Ti2NbCo6Ni3 (R3m)

This crystal was built from Ti2MoCo6Ni3 (R3m; itself a constructed crystal) by replacing Mo by Nb.

We optimised the atoms and lattice with plane-wave r2SCAN in our DFT code, keeping the symmetry. For comparison we relaxed it with the hybrid HSE06 (our DFT code), PBEsol (our DFT code) and the machine-learned potential SevenNet-l3i5.

Computing times, on virtual CPUs of a shared AMD EPYC server
Method | k-points | One run
r2SCAN (our DFT code) | 7×7×7 | 2.6 min on 1 CPU
PBEsol (our DFT code) | 7×7×7 | 55 s on 2 CPUs
SCAN (VASP) | 7×7×7 | not given
HSE06 (our DFT code) | 7×7×7 | 2.9 min on 16 CPUs
SevenNet-l3i5 | n/a | under 1 s on 1 CPU
One run is the wall time to compute the 12-atom cell from scratch, at fixed geometry with those k-points, plus any analysis of its bands, orbitals and charges, which differs between methods.

The properties listed below are for a state with no moment on Co or Ni. HSE06 tends to make a metal's bands too wide and its moments too large, so a GGA is often nearer to measurement. The density of states is a broadened average over interpolated bands, and can be 20% or more from the value at the Fermi level itself.

Property | Method and value
Formation energy (eV/atom) | r2SCAN gives −0.168, HSE06 gives 0.080, PBEsol gives −0.320, SevenNet-l3i5 gives −0.316
Volume per atom (Å³) | r2SCAN gives 11.42, HSE06 gives 11.28, PBEsol gives 11.29, SevenNet-l3i5 gives 11.80
Bulk modulus (GPa) | r2SCAN gives 234, PBEsol gives 238, SevenNet-l3i5 gives 182
Density of states within 0.4 eV of E_F (states/eV per atom) | r2SCAN gives 0.94, HSE06 gives 0.48, PBEsol gives 1.12
Shear modulus (GPa) | r2SCAN gives 117, PBEsol gives 117, SevenNet-l3i5 gives 56
Debye temperature from elasticity (K) | r2SCAN gives 542, PBEsol gives 540, SevenNet-l3i5 gives 381

It has no band gap in r2SCAN, and the states at the Fermi level are mainly Co d and Ni d. It has none in HSE06 either.

At 0 K, PBEsol finds no imaginary vibration at the zone centre.

Trigonal, R3m (No. 160, hexagonal axes), with a = 5.075 Å, c = 18.439 Å
Ti 3a (0, 0, 0.0013), 3a (0, 0, 0.2161)
Co 9b (0.3509, 0.1755, 0.1065), 9b (0.1759, 0.3518, 0.3264)
Ni 9b (0.5013, 0.0025, 0.2174)
Nb 3a (0, 0, 0.4329)